Relaxed point defects in Cs2Cd3Te4 (Ibam)

Each is one defect in a periodic cell, named by the atoms that it adds and removes. Nearby atoms may have rearranged, and its site needn't be the most stable one. Unless it was free, the lattice is the bulk crystal's, which may come from another functional.

Na in place of one Cd atom (Cd17Cs12NaTe24, charge -1), relaxed in r2SCAN+rVV10:
54
Lattice="0 13.1246 0 10.0734 6.5623 -7.7468 -10.0734 6.5623 -7.7468" pbc="T T T"
Te -1.978 14.827 -13.425
Te 1.616 18.07 -13.366
Te 1.856 11.436 -13.279
Te -1.515 21.388 -13.31
Cd -3.389 13.138 -11.682
Cd 0.001 10.112 -11.624
Cd 3.397 13.136 -11.56
Na 0.002 16.071 -11.623
Cd -3.284 16.676 -11.632
Cd 3.284 16.671 -11.614
Cd -0.002 19.59 -11.628
Cd -3.374 22.669 -11.632
Cd 3.378 22.667 -11.615
Te -1.852 11.433 -9.963
Te 5.198 17.977 -9.952
Te 4.939 11.374 -9.919
Te -4.892 14.808 -9.92
Te -1.614 18.067 -9.884
Te -5.222 21.405 -9.921
Te 1.516 21.381 -9.945
Te 1.977 14.817 -9.819
Cs 4.858 8.141 -7.772
Cs -1.809 8.194 -7.756
Cs 1.576 11.52 -7.779
Cs -1.526 14.747 -7.796
Cs -4.916 18.086 -7.763
Cs 1.788 18.077 -7.785
Cs -8.537 8.188 -7.698
Cs -5.156 11.524 -7.738
Cs 8.281 11.513 -7.72
Cs 5.216 14.705 -7.722
Cs -8.258 14.756 -7.743
Cs 8.497 18.087 -7.722
Te 5.14 4.818 -5.579
Te -1.506 4.868 -5.579
Te -5.179 8.251 -5.58
Te 1.532 8.277 -5.563
Te -1.816 11.429 -5.588
Te -4.852 14.844 -5.586
Te 1.811 14.819 -5.574
Te 4.879 11.422 -5.547
Cd -3.321 3.551 -3.886
Cd 3.324 3.555 -3.868
Cd 0.004 6.567 -3.872
Cd -3.373 9.56 -3.89
Cd 3.379 9.562 -3.862
Cd -0.001 10.138 -3.876
Cd -3.35 13.121 -3.882
Cd 3.345 13.124 -3.878
Cd 0.002 16.118 -3.874
Te 1.513 4.861 -2.166
Te -1.53 8.272 -2.186
Te 1.819 11.425 -2.168
Te -1.81 14.809 -2.185

Na in place of one Cd atom (Cd17Cs12NaTe24, charge +1), loosely relaxed in r2SCAN+rVV10:
54
Lattice="0 13.1246 0 10.0734 6.5623 -7.7468 -10.0734 6.5623 -7.7468" pbc="T T T"
Te -1.845 14.781 -13.366
Te 1.543 17.939 -13.382
Te -1.303 21.532 -13.289
Te 1.92 12.147 -12.619
Cd 3.41 16.42 -11.936
Cd 0.075 16.02 -11.749
Cd -3.353 13.126 -11.625
Cd -3.284 16.655 -11.591
Cd 0.16 19.688 -11.628
Cd -3.287 22.719 -11.645
Cd 0.057 10.23 -11.485
Cd 3.406 9.82 -11.304
Te 1.935 14.097 -10.614
Te -1.293 17.844 -9.958
Te 4.942 17.818 -10.017
Te -5.19 21.415 -10.049
Te -1.862 11.473 -9.869
Te -4.888 14.836 -9.936
Te 1.531 21.434 -9.861
Te 4.991 11.238 -9.458
Cs -8.532 8.202 -7.869
Cs -5.195 11.651 -7.858
Cs -8.324 14.617 -7.923
Cs -4.868 18.117 -7.937
Cs -1.728 8.207 -7.807
Cs 8.364 18.05 -7.827
Cs 8.334 11.491 -7.674
Cs -1.703 14.768 -7.67
Cs 4.887 8.029 -7.619
Cs 1.531 11.492 -7.62
Cs 5.21 14.696 -7.556
Cs 1.75 18.199 -7.571
Te -5.073 8.436 -6.021
Te 1.766 14.829 -5.651
Te 5.191 4.845 -5.563
Te -1.755 4.864 -5.485
Te 1.415 8.326 -5.467
Te -1.846 11.594 -5.544
Te -5.136 14.992 -5.481
Te 4.886 11.398 -5.441
Cd -3.419 9.667 -4.089
Cd 3.31 3.553 -3.934
Na -4.879 6.564 -3.854
Cd -0.149 6.565 -3.872
Cd -3.627 13.124 -3.878
Cd 3.273 13.125 -3.873
Cd -0.125 16.056 -3.936
Cd 3.308 9.575 -3.81
Cd -0.127 10.193 -3.807
Cd -3.426 3.46 -3.652
Te 1.417 4.804 -2.279
Te -1.757 8.259 -2.252
Te -1.855 14.658 -2.204
Te 1.762 11.423 -2.095

Na in place of one Cd atom (Cd17Cs12NaTe24, atomic moments summing to 0.6 μB), relaxed in r2SCAN+rVV10:
54
Lattice="0 13.1246 0 10.0734 6.5623 -7.7468 -10.0734 6.5623 -7.7468" pbc="T T T"
Te -1.959 14.826 -13.431
Te 1.637 18.069 -13.357
Te 1.864 11.442 -13.271
Te -1.506 21.379 -13.301
Cd -3.398 13.143 -11.694
Cd -0.001 10.127 -11.627
Cd 3.4 13.139 -11.557
Na 0.001 16.087 -11.623
Cd -3.29 16.648 -11.625
Cd 3.291 16.644 -11.609
Cd 0.005 19.58 -11.625
Cd -3.371 22.656 -11.628
Cd 3.377 22.661 -11.614
Te -1.861 11.441 -9.974
Te 5.177 17.983 -9.951
Te 4.927 11.375 -9.917
Te -4.903 14.801 -9.929
Te -1.628 18.071 -9.889
Te -5.225 21.403 -9.923
Te 1.506 21.383 -9.949
Te 1.953 14.811 -9.816
Cs 4.85 8.141 -7.77
Cs -1.817 8.2 -7.753
Cs 1.57 11.512 -7.767
Cs -1.538 14.742 -7.784
Cs -4.922 18.09 -7.757
Cs 1.785 18.088 -7.772
Cs -8.527 8.183 -7.712
Cs -5.151 11.525 -7.743
Cs 8.286 11.525 -7.733
Cs 5.221 14.705 -7.727
Cs -8.254 14.761 -7.746
Cs 8.509 18.08 -7.732
Te 5.157 4.807 -5.584
Te -1.499 4.869 -5.577
Te -5.173 8.249 -5.571
Te 1.538 8.274 -5.561
Te -1.81 11.435 -5.585
Te -4.851 14.844 -5.584
Te 1.821 14.818 -5.568
Te 4.902 11.424 -5.548
Cd -3.325 3.559 -3.891
Cd 3.328 3.56 -3.868
Cd 0.005 6.576 -3.87
Cd -3.369 9.578 -3.89
Cd 3.375 9.579 -3.867
Cd -0.001 10.128 -3.875
Cd -3.36 13.116 -3.884
Cd 3.353 13.116 -3.878
Cd 0.002 16.118 -3.872
Te 1.509 4.861 -2.168
Te -1.538 8.273 -2.186
Te 1.816 11.429 -2.173
Te -1.822 14.808 -2.19
